Relaxed point defects in SrHfAs2O8 (C2/m)

Each is one defect in a periodic cell, named by the atoms that it adds and removes. Nearby atoms may have rearranged, and its site needn't be the most stable one. Unless it was free, the lattice is the bulk crystal's, which may come from another functional.

One interstitial O atom (As8Hf4O33Sr4), relaxed in r2SCAN with the lattice free:
49
Lattice="-8.4618 5.5459 0.0649 8.687 -11.0974 -7.6763 8.4104 -16.7168 -0.0156" pbc="T T T"
Sr 8.825 -22.156 -7.572
Sr 8.62 -16.611 -7.621
O 10.205 -19.869 -7.073
O 6.144 -16.907 -7.082
O 6.417 -11.028 -7.056
O 1.879 -8.265 -7.012
As 5.502 -16.69 -5.578
As 5.617 -11.027 -5.627
As 9.689 -19.526 -5.535
O 4.633 -15.23 -5.497
O 4.619 -12.412 -5.503
O 4.635 -9.629 -5.481
As 1.257 -8.316 -5.481
O 8.81 -18.074 -5.398
O 8.764 -15.265 -5.355
O 4.477 -6.819 -5.352
O 0.317 -6.912 -5.257
O 0.243 -4.103 -5.152
O 10.893 -19.449 -4.369
O 6.562 -16.696 -4.277
O 6.52 -11.073 -4.203
O 2.36 -8.34 -4.214
Hf 4.435 -13.796 -3.979
Hf 4.359 -8.311 -3.9
Hf 8.533 -16.698 -3.819
Hf 0.025 -5.549 -3.701
O 6.401 -13.905 -3.532
O 2.062 -11.158 -3.386
O -2.14 -2.746 -3.38
O 2.047 -5.501 -3.33
O 4.196 -15.22 -2.441
O 4.235 -12.441 -2.418
O 8.356 -15.284 -2.289
O 4.063 -9.666 -2.32
O 4.169 -6.866 -2.333
As 3.315 -5.423 -2.27
O 8.26 -18.07 -2.238
As 3.197 -11.12 -2.156
O -0.186 -6.947 -2.17
O -0.16 -4.138 -2.163
As 7.34 -13.918 -2.133
As -1.139 -2.739 -2.025
O 6.576 -13.969 -0.679
O 2.638 -11.283 -0.606
O -1.882 -2.787 -0.556
O -5.59 0.41 -0.551
O 2.258 -6.411 -0.16
Sr 3.998 -8.258 -0.086
Sr 4.147 -13.673 -0.047

F in place of one O atom (As16FHf8O63Sr8, charge -1), loosely relaxed in r2SCAN:
96
Lattice="0 -11.1651 0 -8.1991 -5.5825 -7.5039 8.6657 -5.5825 -7.6452" pbc="T T T"
As 1.515 -19.547 -13.111
O 0.697 -18.043 -13.059
As 1.522 -13.982 -13.115
O 0.662 -12.505 -13.08
O 0.44 -15.275 -12.778
O 0.409 -9.665 -12.821
O 2.536 -19.549 -11.776
O 2.615 -14.001 -11.838
O -1.575 -11.354 -11.795
O -1.573 -16.984 -11.734
Hf 0.388 -16.801 -11.376
Hf 0.419 -11.211 -11.423
Hf -3.861 -14.016 -11.31
Hf -3.829 -8.456 -11.321
Hf 4.486 -8.449 -11.297
O 2.391 -11.237 -11.249
O 2.346 -16.767 -10.976
O -1.889 -14.109 -10.922
O -1.87 -8.588 -10.907
O 4.538 -15.501 -10.04
O 0.251 -12.704 -9.961
O 0.227 -18.296 -9.925
O -3.938 -18.058 -9.943
O -3.968 -12.479 -9.908
O 4.265 -9.911 -9.914
O 0.109 -15.499 -9.768
O 4.265 -12.696 -9.837
O 0.172 -9.928 -9.76
As 3.427 -16.755 -9.683
As -0.781 -14.038 -9.654
As 3.142 -11.309 -9.662
O -4.206 -9.693 -9.655
O 4.185 -7.119 -9.68
As -5.028 -16.773 -9.604
O -4.224 -15.261 -9.643
As -5.049 -11.184 -9.593
As -0.767 -8.497 -9.634
O 2.787 -16.373 -8.19
O 6.972 -14.074 -8.222
O 6.963 -8.514 -8.174
O -5.66 -17.095 -8.095
O -1.41 -13.879 -8.126
O -5.69 -11.46 -8.082
O -1.431 -8.337 -8.119
Sr 8.646 -10.796 -7.661
Sr 4.469 -14.31 -7.648
Sr 4.32 -8.806 -7.551
Sr 0.261 -5.811 -7.577
Sr -3.923 -13.623 -7.491
Sr 0.39 -11.388 -7.53
Sr -3.978 -8.089 -7.54
F 2.593 -10.436 -7.095
O 1.79 -7.855 -7.052
O 6.123 -5.411 -7.079
O -6.489 -14.264 -6.965
O 1.956 -13.623 -7.016
O 6.132 -11.016 -7.028
O -6.522 -8.705 -6.987
O -2.266 -5.671 -6.994
O -2.314 -11.44 -6.948
As 5.52 -5.707 -5.556
As 1.321 -13.897 -5.498
O 4.688 -12.792 -5.466
As 5.531 -11.303 -5.506
As 1.242 -8.292 -5.538
O 4.659 -7.185 -5.472
As -2.933 -5.492 -5.479
As -2.961 -11.14 -5.439
O 0.355 -9.752 -5.419
O -3.789 -9.646 -5.421
O 0.468 -4.217 -5.44
O -3.845 -4.049 -5.367
O 0.255 -12.593 -5.181
O -3.922 -6.868 -5.234
O 4.455 -4.401 -5.213
O -4.017 -12.443 -5.091
O 4.512 -9.994 -5.109
O 0.178 -7.005 -5.136
O 2.392 -8.357 -4.307
O 2.398 -13.939 -4.206
O -1.853 -11.042 -4.169
O -1.869 -5.391 -4.174
Hf 0.105 -11.056 -3.792
Hf -4.08 -8.336 -3.76
Hf 0.1 -5.471 -3.783
O 2.071 -11.168 -3.375
O -2.089 -8.23 -3.414
O 2.072 -5.581 -3.383
O -2.2 -2.647 -3.322
O 0.032 -9.542 -2.365
O -0.01 -3.947 -2.377
O -0.245 -12.333 -2.146
As -1.052 -8.236 -2.09
O -0.216 -6.742 -2.139
As -1.096 -2.653 -2.051
Sr 0.009 -10.816 -0.024

F in place of one O atom (As16FHf8O63Sr8, atomic moments summing to 0.8 μB), loosely relaxed in r2SCAN:
96
Lattice="0 -11.1651 0 -8.1991 -5.5825 -7.5039 8.6657 -5.5825 -7.6452" pbc="T T T"
As 1.499 -19.54 -13.092
As 1.517 -13.975 -13.091
O 0.66 -12.493 -13.07
O 0.676 -18.04 -13.037
O 0.399 -9.66 -12.793
O 0.438 -15.267 -12.747
O 2.548 -19.532 -11.777
O 2.592 -13.953 -11.796
O -1.604 -11.35 -11.778
O -1.61 -16.94 -11.717
Hf 0.359 -16.805 -11.361
Hf 4.559 -13.89 -11.382
Hf 0.364 -11.22 -11.421
Hf -3.863 -14.021 -11.296
O 2.38 -11.16 -11.252
Hf -3.851 -8.438 -11.307
Hf 4.506 -8.365 -11.337
O 2.321 -16.739 -10.955
O -1.89 -14.122 -10.915
O -1.883 -8.582 -10.911
O 4.493 -15.449 -10.007
O 0.289 -12.742 -10
O 0.244 -18.336 -9.943
O -3.948 -18.06 -9.92
O -3.949 -12.473 -9.913
O 4.306 -9.864 -9.91
O 4.208 -18.239 -9.7
As 3.404 -16.731 -9.666
O 0.059 -15.536 -9.708
As -0.777 -14.046 -9.654
O 4.219 -12.637 -9.742
As 3.211 -11.21 -9.731
O 0.116 -9.973 -9.735
As -5.034 -16.769 -9.595
O -4.208 -15.269 -9.637
As -5.035 -11.182 -9.597
O -4.208 -9.683 -9.646
As -0.783 -8.51 -9.637
O 2.774 -16.407 -8.157
O 6.992 -14.113 -8.206
O 7.01 -8.531 -8.184
O -5.677 -17.072 -8.088
O -1.391 -13.733 -8.137
O -5.672 -11.48 -8.087
O -1.42 -8.307 -8.113
F 2.866 -10.709 -7.724
Sr 4.462 -14.316 -7.602
Sr 0.128 -11.523 -7.558
Sr 4.491 -8.716 -7.567
Sr 0.271 -5.921 -7.571
Sr -3.982 -13.603 -7.504
Sr -3.983 -8.05 -7.524
O 6.099 -5.441 -7.068
O 1.93 -13.608 -7.023
O 6.149 -11.002 -7.021
O -6.507 -8.708 -6.95
O 1.932 -8.026 -7.008
O -2.277 -5.685 -6.985
O -6.511 -14.253 -6.95
O -2.365 -11.369 -6.949
As 1.304 -13.925 -5.51
O 4.669 -12.769 -5.456
As 5.516 -11.283 -5.51
O 0.458 -9.848 -5.459
As 1.295 -8.353 -5.504
As 5.489 -5.702 -5.541
As -2.926 -5.469 -5.467
O 0.487 -4.266 -5.462
As -2.976 -11.082 -5.424
O -3.815 -9.595 -5.377
O 4.635 -7.181 -5.448
O -3.818 -4.01 -5.365
O 0.204 -12.649 -5.176
O 4.46 -9.974 -5.176
O 0.21 -7.061 -5.175
O -3.951 -6.814 -5.18
O 4.439 -4.387 -5.209
O -4.028 -12.389 -5.087
O 2.382 -13.938 -4.215
O -1.847 -11 -4.177
O 2.368 -8.374 -4.204
O -1.846 -5.393 -4.175
Hf 0.121 -11.094 -3.795
Hf 0.123 -5.512 -3.798
O 2.086 -11.175 -3.385
O -2.135 -8.191 -3.362
O 2.09 -5.588 -3.39
O -2.19 -2.643 -3.315
O 0.016 -9.558 -2.4
O 0.012 -3.974 -2.404
O -0.216 -12.355 -2.151
As -1.048 -8.25 -2.078
O -0.198 -6.766 -2.142
As -1.059 -2.676 -2.068
Sr -0.008 -10.805 -0.024
Sr 0.007 -5.223 -0.008

F in place of one O atom (As16FHf8O63Sr8, charge +1), relaxed in r2SCAN:
96
Lattice="0 -11.1651 0 -8.1991 -5.5825 -7.5039 8.6657 -5.5825 -7.6452" pbc="T T T"
As 1.519 -19.567 -13.052
O 0.702 -18.066 -13.011
As 1.525 -13.965 -13.042
O 0.677 -12.476 -12.994
O 0.454 -15.266 -12.726
O 0.426 -9.688 -12.736
O -1.611 -16.925 -11.766
O 2.588 -19.564 -11.744
O 2.603 -13.933 -11.741
O -1.653 -11.332 -11.719
Hf 4.558 -19.423 -11.382
Hf 0.347 -16.822 -11.358
Hf 0.289 -11.226 -11.362
Hf -3.893 -14.02 -11.289
Hf -3.867 -8.405 -11.306
O 2.313 -11.133 -11.001
O 2.319 -16.742 -10.947
O -1.91 -14.147 -10.942
O -1.897 -8.556 -10.921
O 4.48 -15.437 -9.984
O 0.235 -12.762 -9.97
O 0.237 -18.349 -9.942
O -3.954 -18.036 -9.921
O -3.946 -12.474 -9.906
O 4.441 -9.817 -9.873
As 3.467 -11.176 -9.831
O 4.237 -18.21 -9.703
As 3.388 -16.722 -9.651
O 0.032 -15.56 -9.703
As -0.824 -14.083 -9.66
O 4.234 -12.652 -9.684
O 0.041 -9.982 -9.69
O -4.202 -9.669 -9.654
As -5.057 -16.758 -9.609
O -4.232 -15.258 -9.634
As -5.022 -11.171 -9.598
As -0.822 -8.497 -9.625
F 2.699 -10.982 -8.273
O 7.018 -14.119 -8.183
O 7.094 -8.515 -8.181
O -5.703 -17.066 -8.105
O 2.771 -16.422 -8.133
O -1.453 -13.783 -8.145
O -5.673 -11.467 -8.093
O -1.461 -8.255 -8.109
Sr 4.472 -14.341 -7.567
Sr 0.011 -11.594 -7.575
Sr 0.236 -5.933 -7.58
Sr -4.031 -13.625 -7.529
Sr -8.165 -10.802 -7.505
Sr 4.641 -8.543 -7.543
Sr -4.006 -7.991 -7.533
O 6.114 -10.975 -7.067
O 1.926 -13.588 -7.018
O -2.406 -11.355 -7.004
O 2.002 -8.143 -7.033
O -2.323 -5.721 -6.962
O 6.101 -5.493 -7.036
O -6.5 -14.291 -6.911
O -6.493 -8.668 -6.904
As 1.295 -13.929 -5.511
O 4.64 -12.737 -5.471
As 5.499 -11.258 -5.545
As -2.969 -11.055 -5.47
O 0.458 -9.875 -5.491
As 1.316 -8.39 -5.535
As 5.467 -5.684 -5.508
O 0.492 -4.278 -5.475
O -3.812 -9.57 -5.409
O 4.6 -7.149 -5.416
As -2.919 -5.461 -5.432
O -3.793 -3.99 -5.33
O 0.174 -12.667 -5.179
O 4.446 -9.939 -5.228
O 0.247 -7.074 -5.228
O 4.437 -4.352 -5.22
O -4.041 -12.344 -5.116
O -3.989 -6.761 -5.081
O 2.367 -13.93 -4.213
O -1.855 -10.981 -4.215
O 2.345 -8.394 -4.2
O -1.819 -5.4 -4.16
Hf 0.126 -11.096 -3.814
Hf -4.08 -8.364 -3.764
Hf 0.163 -5.541 -3.818
O 2.093 -11.167 -3.422
O 2.122 -5.593 -3.408
O -2.146 -8.176 -3.319
O -2.164 -2.634 -3.295
O 0.007 -9.578 -2.406
O 0.05 -3.992 -2.423
O -0.176 -12.356 -2.17
O -0.165 -6.785 -2.15
As -1.029 -8.256 -2.057
As -0.997 -2.684 -2.079
Sr 0.003 -10.825 -0.005

F in place of one O atom (As16FHf8O63Sr8, charge +1), loosely relaxed in HSE06:
96
Lattice="0 -11.1651 0 -8.1991 -5.5825 -7.5039 8.6657 -5.5825 -7.6452" pbc="T T T"
As 1.521 -19.568 -13.05
O 0.71 -18.071 -13.002
As 1.527 -13.967 -13.042
O 0.684 -12.483 -12.987
O 0.467 -15.268 -12.724
O 0.439 -9.689 -12.731
O 2.595 -19.564 -11.754
O -1.607 -16.923 -11.78
O 2.608 -13.935 -11.754
O -1.646 -11.33 -11.733
Hf 4.559 -19.424 -11.383
Hf 0.345 -16.823 -11.357
Hf 0.291 -11.229 -11.362
Hf -3.891 -14.019 -11.289
Hf -3.868 -8.404 -11.306
O 2.309 -11.136 -10.985
O 2.313 -16.743 -10.932
O -1.916 -14.147 -10.931
O -1.904 -8.557 -10.913
O 4.471 -15.436 -9.986
O 0.219 -12.766 -9.972
O 0.223 -18.349 -9.944
O -3.963 -18.037 -9.922
O -3.956 -12.474 -9.907
O 4.431 -9.816 -9.872
As 3.467 -11.174 -9.829
O 4.235 -18.205 -9.707
As 3.39 -16.721 -9.651
O 0.018 -15.557 -9.708
As -0.831 -14.084 -9.657
O 4.23 -12.645 -9.691
O 0.028 -9.981 -9.694
O -4.204 -9.675 -9.661
As -5.056 -16.76 -9.609
O -4.232 -15.266 -9.644
As -5.02 -11.171 -9.597
As -0.825 -8.497 -9.63
F 2.691 -10.982 -8.284
O 7.008 -14.112 -8.197
O 7.089 -8.513 -8.19
O -5.706 -17.064 -8.114
O 2.767 -16.429 -8.142
O -1.462 -13.792 -8.149
O -5.677 -11.464 -8.101
O -1.465 -8.253 -8.122
Sr 4.47 -14.335 -7.569
Sr -0.003 -11.599 -7.569
Sr 0.233 -5.921 -7.577
Sr -8.191 -16.412 -7.508
Sr -4.032 -13.632 -7.535
Sr -8.166 -10.808 -7.503
Sr 4.649 -8.532 -7.538
Sr -4.01 -7.995 -7.538
O 6.113 -10.984 -7.059
O 1.929 -13.59 -7.009
O -2.4 -11.35 -6.996
O 2.009 -8.143 -7.024
O -2.321 -5.72 -6.952
O 6.108 -5.492 -7.028
O -6.494 -14.287 -6.9
O -6.488 -8.668 -6.896
As 1.295 -13.928 -5.511
O 4.645 -12.735 -5.468
As 5.496 -11.258 -5.543
As -2.965 -11.055 -5.47
O 0.463 -9.866 -5.482
As 1.319 -8.388 -5.535
As 5.469 -5.68 -5.509
O 0.497 -4.272 -5.465
O -3.801 -9.572 -5.406
O 4.61 -7.143 -5.413
As -2.918 -5.461 -5.43
O -3.782 -3.991 -5.326
O 0.185 -12.667 -5.175
O 4.455 -9.939 -5.226
O 0.262 -7.072 -5.229
O 4.45 -4.349 -5.221
O -4.027 -12.344 -5.113
O -3.977 -6.76 -5.078
O 2.372 -13.932 -4.225
O -1.848 -10.982 -4.228
O 2.352 -8.394 -4.212
O -1.811 -5.401 -4.173
Hf 0.127 -11.095 -3.813
Hf -4.08 -8.364 -3.766
Hf 0.163 -5.541 -3.818
O 2.087 -11.166 -3.408
O 2.115 -5.592 -3.391
O -2.15 -8.18 -3.315
O -2.167 -2.635 -3.285
O -0.007 -9.577 -2.408
O 0.036 -3.993 -2.425
O -0.187 -12.359 -2.176
O -0.175 -6.787 -2.155
As -1.032 -8.255 -2.062
As -0.998 -2.685 -2.079

F in place of one O atom (As16FHf8O63Sr8, atomic moments summing to 0.8 μB), relaxed in HSE06:
96
Lattice="0 -11.1651 0 -8.1991 -5.5825 -7.5039 8.6657 -5.5825 -7.6452" pbc="T T T"
As 1.503 -19.543 -13.091
As 1.518 -13.975 -13.088
O 0.667 -12.496 -13.062
O 0.686 -18.047 -13.029
O 0.413 -9.663 -12.79
O 0.45 -15.266 -12.744
O 2.555 -19.531 -11.786
O 2.598 -13.952 -11.805
O -1.601 -11.348 -11.789
O -1.604 -16.939 -11.729
Hf 0.359 -16.805 -11.362
Hf 4.56 -13.889 -11.384
Hf 0.361 -11.221 -11.42
Hf -3.866 -14.021 -11.299
Hf -3.852 -8.437 -11.307
Hf 4.507 -8.361 -11.339
O 2.376 -11.163 -11.24
O 2.315 -16.738 -10.94
O -1.898 -14.122 -10.907
O -1.89 -8.582 -10.9
O 4.482 -15.445 -10.005
O 0.272 -12.741 -9.999
O 0.229 -18.334 -9.945
O -3.957 -18.06 -9.92
O -3.959 -12.475 -9.915
O 4.299 -9.859 -9.918
O 4.206 -18.23 -9.707
As 3.405 -16.727 -9.665
O 0.046 -15.532 -9.713
As -0.784 -14.046 -9.657
O 4.209 -12.633 -9.748
As 3.221 -11.204 -9.736
O 0.105 -9.969 -9.737
O -4.209 -9.692 -9.655
As -5.033 -16.77 -9.596
O -4.211 -15.274 -9.645
As -5.034 -11.185 -9.595
As -0.786 -8.508 -9.639
O 2.771 -16.405 -8.165
O 6.985 -14.108 -8.216
O 7.004 -8.528 -8.197
O -5.678 -17.07 -8.097
O -1.4 -13.74 -8.147
O -5.676 -11.478 -8.094
O -1.426 -8.307 -8.124
F 2.875 -10.724 -7.739
Sr 4.46 -14.303 -7.6
Sr 4.486 -8.723 -7.574
Sr 0.274 -5.913 -7.567
Sr -3.983 -13.605 -7.504
Sr 0.117 -11.521 -7.545
Sr -8.19 -10.81 -7.509
Sr -3.987 -8.061 -7.527
O 6.102 -5.445 -7.058
O 1.931 -13.61 -7.009
O 6.16 -11.007 -7.011
O 1.931 -8.028 -7.004
O -2.273 -5.685 -6.976
O -6.503 -14.255 -6.938
O -2.362 -11.362 -6.943
O -6.503 -8.705 -6.938
As 1.304 -13.924 -5.504
As 5.517 -11.282 -5.51
O 0.462 -9.841 -5.452
As 1.296 -8.351 -5.506
As 5.488 -5.701 -5.54
As -2.923 -5.471 -5.466
O 0.49 -4.259 -5.45
O 4.676 -12.764 -5.45
As -2.973 -11.082 -5.425
O -3.805 -9.598 -5.373
O 4.642 -7.178 -5.448
O -3.808 -4.015 -5.36
O 0.215 -12.648 -5.171
O 4.473 -9.974 -5.174
O 0.222 -7.06 -5.171
O -3.938 -6.816 -5.181
O 4.45 -4.385 -5.207
O -4.016 -12.387 -5.086
O 2.387 -13.938 -4.223
O -1.841 -10.999 -4.19
O 2.373 -8.374 -4.219
O -1.838 -5.395 -4.188
Hf 0.121 -11.091 -3.796
Hf 0.125 -5.513 -3.796
O 2.08 -11.174 -3.371
O -2.142 -8.191 -3.351
O 2.085 -5.589 -3.374
O -2.194 -2.646 -3.308
O 0.001 -9.559 -2.401
O -0.001 -3.974 -2.408
O -0.227 -12.358 -2.159
As -1.052 -8.25 -2.079
O -0.207 -6.771 -2.146
As -1.061 -2.677 -2.072
Sr -0.008 -10.813 -0.024

F in place of one O atom (As16FHf8O63Sr8, charge -1), relaxed in HSE06:
96
Lattice="0 -11.1651 0 -8.1991 -5.5825 -7.5039 8.6657 -5.5825 -7.6452" pbc="T T T"
As 1.518 -19.548 -13.11
O 0.706 -18.049 -13.053
As 1.524 -13.981 -13.112
O 0.669 -12.509 -13.073
O 0.454 -15.275 -12.775
O 0.422 -9.666 -12.82
O 2.543 -19.547 -11.787
O 2.619 -13.999 -11.846
O -1.574 -11.352 -11.805
O -1.568 -16.98 -11.747
Hf 0.387 -16.801 -11.377
Hf 0.413 -11.212 -11.423
Hf -3.863 -14.016 -11.309
Hf -3.834 -8.455 -11.322
Hf 4.489 -8.445 -11.3
O 2.382 -11.236 -11.243
O 2.34 -16.767 -10.962
O -1.896 -14.11 -10.912
O -1.879 -8.585 -10.904
O 4.527 -15.497 -10.042
O 0.241 -12.706 -9.963
O 0.212 -18.298 -9.931
O -3.947 -18.059 -9.945
O -3.977 -12.48 -9.909
O 4.258 -9.906 -9.921
O 0.096 -15.499 -9.77
O 4.256 -12.69 -9.842
O 0.158 -9.925 -9.766
O 4.182 -18.276 -9.688
As 3.428 -16.752 -9.683
O -4.222 -15.269 -9.651
As -0.783 -14.038 -9.657
As 3.148 -11.302 -9.671
O -4.207 -9.701 -9.664
As -5.027 -16.775 -9.608
As -5.047 -11.187 -9.594
As -0.774 -8.496 -9.642
O 2.786 -16.372 -8.199
O 6.963 -14.074 -8.232
O 6.957 -8.51 -8.183
O -5.659 -17.091 -8.106
O -1.414 -13.88 -8.138
O -5.691 -11.461 -8.092
O -1.441 -8.335 -8.135
Sr 8.647 -10.799 -7.659
Sr 4.468 -14.307 -7.645
Sr 4.307 -8.804 -7.557
Sr 0.27 -5.813 -7.571
Sr -3.922 -13.625 -7.491
Sr 0.399 -11.379 -7.521
Sr -3.981 -8.101 -7.541
F 2.587 -10.438 -7.103
O 6.125 -5.416 -7.067
O -6.481 -14.265 -6.953
O 1.96 -13.628 -7.007
O 6.135 -11.018 -7.019
O -6.516 -8.701 -6.973
O 1.791 -7.855 -7.035
O -2.257 -5.668 -6.983
O -2.308 -11.438 -6.943
As 5.517 -5.708 -5.552
As 1.321 -13.896 -5.498
O 4.69 -12.784 -5.459
As 5.529 -11.3 -5.505
As 1.246 -8.294 -5.53
O 4.663 -7.182 -5.468
As -2.93 -5.493 -5.478
As -2.957 -11.141 -5.443
O 0.363 -9.748 -5.409
O -3.78 -9.649 -5.417
O 0.472 -4.21 -5.43
O -3.835 -4.053 -5.365
O 0.265 -12.595 -5.179
O -3.909 -6.868 -5.236
O 4.462 -4.402 -5.21
O -4.004 -12.44 -5.092
O 4.524 -9.991 -5.109
O 0.193 -7.008 -5.125
O 2.398 -8.357 -4.308
O 2.4 -13.938 -4.215
O -1.848 -11.041 -4.181
O -1.861 -5.393 -4.185
Hf 0.106 -11.055 -3.795
Hf -4.081 -8.334 -3.761
Hf 0.101 -5.471 -3.781
O 2.066 -11.169 -3.364
O -2.097 -8.23 -3.4
O 2.067 -5.582 -3.368
O -2.203 -2.65 -3.313
O 0.019 -9.543 -2.367
O -0.022 -3.946 -2.38
O -0.255 -12.338 -2.153
As -1.054 -8.238 -2.09
O -0.226 -6.747 -2.143
As -1.099 -2.653 -2.052
Sr 0.009 -10.824 -0.025

N in place of one O atom (As16Hf8NO63Sr8, charge +1), loosely relaxed in r2SCAN:
96
Lattice="0 -11.1651 0 -8.1991 -5.5825 -7.5039 8.6657 -5.5825 -7.6452" pbc="T T T"
As 1.523 -19.489 -13.04
O 0.703 -17.988 -13.015
As 1.519 -13.885 -13.044
O 0.652 -12.406 -13.007
O 0.443 -15.2 -12.792
O 0.41 -9.606 -12.771
O 2.532 -19.48 -11.683
O -1.586 -16.845 -11.697
O 2.497 -13.852 -11.666
O -1.643 -11.253 -11.716
Hf 0.398 -16.716 -11.381
Hf 0.323 -11.131 -11.391
Hf 4.463 -13.938 -11.253
Hf -3.863 -8.41 -11.3
Hf 4.512 -8.288 -11.281
O 2.352 -11.085 -11.06
O -1.957 -14.012 -10.979
O 2.355 -16.682 -10.938
O -1.874 -8.464 -10.929
O 0.23 -18.211 -9.923
O 0.162 -12.608 -9.936
O -4.049 -18.172 -9.795
O 0.046 -15.406 -9.773
O -4.067 -12.608 -9.751
O -4.098 -9.791 -9.753
O 4.328 -18.088 -9.71
O -4.154 -15.377 -9.748
O 4.259 -15.307 -9.671
As -0.868 -13.965 -9.71
O 4.251 -12.51 -9.672
As 3.323 -11.082 -9.695
O 0.108 -9.855 -9.711
O 4.309 -9.693 -9.69
As -5.083 -16.815 -9.637
As -5.05 -11.211 -9.603
As -0.792 -8.386 -9.646
As 3.292 -16.727 -9.533
O 7.185 -14.132 -8.184
O -1.489 -13.773 -8.161
O 7.363 -8.558 -8.221
O -5.79 -16.888 -8.139
O 2.502 -16.818 -8.08
O -5.785 -11.246 -8.12
O -1.422 -8.201 -8.111
N 2.29 -10.938 -7.905
Sr -0.367 -11.457 -7.598
Sr -0.052 -5.692 -7.625
Sr -4.011 -14.044 -7.497
Sr 4.71 -13.989 -7.528
Sr -3.968 -8.352 -7.487
Sr 5.056 -8.297 -7.536
O 2.82 -10.118 -7.204
O 2.169 -13.697 -7.076
O 6.172 -11.146 -7.051
O -2.677 -11.006 -7.04
O 6.149 -5.775 -7.047
O -2.525 -5.479 -6.985
O -6.46 -14.217 -6.88
O -6.422 -8.562 -6.87
As 1.374 -8.368 -5.808
As 1.395 -13.926 -5.617
O 0.356 -9.806 -5.58
O 0.496 -4.224 -5.564
As 5.557 -11.193 -5.497
As 5.488 -5.655 -5.514
O 0.305 -12.622 -5.365
As -3.088 -11.1 -5.424
O 0.292 -7.023 -5.387
As -3.002 -5.53 -5.384
O 4.605 -4.205 -5.37
O 4.59 -12.595 -5.345
O 4.62 -9.78 -5.318
O 4.481 -7.017 -5.335
O -3.975 -12.536 -5.2
O -4.039 -9.726 -5.11
O -3.926 -6.946 -5.13
O -3.966 -4.145 -5.111
O 2.391 -13.986 -4.255
O -1.824 -11.115 -4.319
O 2.299 -8.462 -4.34
O -1.782 -5.481 -4.231
Hf 0.184 -11.048 -3.967
Hf 0.229 -5.574 -3.954
Hf 4.204 -8.412 -3.794
O 2.14 -11.224 -3.51
O 2.182 -5.667 -3.485
O -2.236 -8.291 -3.231
O -2.194 -2.73 -3.23
O 0.147 -4.008 -2.566
O 0.044 -9.602 -2.489
O -0.135 -12.355 -2.312
O -0.15 -6.802 -2.266
As -0.874 -2.708 -2.178
As -0.975 -8.283 -2.113
Sr 0.009 -10.817 -0.06
Sr 0.034 -5.222 -0.053

N in place of one O atom (As16Hf8NO63Sr8, charge +3), loosely relaxed in r2SCAN:
96
Lattice="0 -11.1651 0 -8.1991 -5.5825 -7.5039 8.6657 -5.5825 -7.6452" pbc="T T T"
As 1.584 -13.95 -13.009
O 0.764 -10.015 -12.979
As 1.641 -19.7 -12.949
O 0.841 -15.482 -12.924
O 0.402 -12.708 -12.799
O 0.57 -18.406 -12.637
O -1.47 -16.7 -12.389
O 2.581 -13.721 -11.644
O -1.756 -11.077 -11.637
O 2.678 -8.744 -11.624
Hf 0.328 -16.797 -11.388
Hf 0.147 -11.217 -11.434
O 2.281 -16.831 -10.972
O -1.923 -13.977 -11.014
O -1.961 -8.218 -11.001
O 2.284 -11.156 -10.136
O 0.149 -9.7 -10.052
O 4.43 -18.144 -9.945
O 0.085 -15.359 -9.893
O 4.354 -15.357 -9.948
O 0.106 -12.539 -9.873
As 3.43 -16.777 -9.76
O -4.085 -15.302 -9.752
O -4.035 -12.495 -9.806
O -4.071 -9.683 -9.778
O -4.144 -18.057 -9.739
O -0.012 -18.058 -9.74
As -0.866 -13.953 -9.698
As -0.88 -8.364 -9.71
As -5.129 -16.655 -9.582
O 4.661 -12.591 -9.604
As -5.015 -11.1 -9.615
O 4.729 -9.719 -9.611
N 2.306 -11.123 -8.97
As 4.461 -11.145 -8.779
O 2.937 -16.788 -8.16
O -1.478 -13.833 -8.157
O 7.043 -13.842 -8.195
O -1.504 -8.71 -8.204
O 7.054 -8.102 -8.248
O -5.833 -16.61 -8.09
O -5.643 -11.142 -8.08
Sr 0.348 -16.623 -7.575
Sr 4.534 -14.452 -7.604
Sr -0.361 -11.086 -7.618
Sr 4.559 -7.83 -7.587
Sr -3.963 -13.78 -7.515
Sr -7.936 -11.627 -7.46
O 5.648 -11.126 -7.453
Sr -3.977 -8.353 -7.509
O 2.02 -14.075 -7.068
O 2.095 -8.444 -7.067
O -2.697 -11.228 -7.017
O -2.14 -5.71 -7.017
O 5.996 -5.514 -6.969
O -6.425 -8.12 -6.866
O -6.399 -13.757 -6.802
As 5.29 -11.116 -5.686
As 1.284 -13.931 -5.575
As 1.329 -8.395 -5.585
O 0.331 -12.51 -5.507
O 4.441 -12.544 -5.482
O 4.475 -9.671 -5.477
As -2.817 -5.593 -5.51
As -3.111 -11.156 -5.403
O 0.305 -9.756 -5.407
O 0.422 -6.945 -5.43
As 5.356 -5.513 -5.424
O -3.74 -4.155 -5.352
O -3.875 -6.925 -5.26
O 4.426 -6.91 -5.258
O 0.324 -4.159 -5.304
O 4.41 -4.128 -5.252
O -4.013 -9.719 -5.192
O -4.056 -12.552 -5.131
O -1.858 -11.172 -4.292
O 2.294 -13.836 -4.223
O 2.317 -8.386 -4.209
O -1.818 -5.626 -4.147
Hf 0.139 -11.194 -3.876
Hf 4.252 -8.352 -3.758
Hf 0.169 -5.628 -3.816
Hf 4.223 -13.845 -3.748
Hf -4.056 -8.283 -3.735
Hf -3.976 -2.869 -3.745
O 2.112 -11.066 -3.472
O -2.096 -8.398 -3.383
O 2.144 -5.513 -3.429
O -2.017 -2.83 -3.424
O 0.09 -12.689 -2.438
O 0.061 -7.116 -2.352
O -0.185 -9.925 -2.24
As -1.003 -8.436 -2.094
O -0.147 -4.345 -2.149
As -0.954 -2.842 -2.108
Sr -0.017 -0.348 -0.055
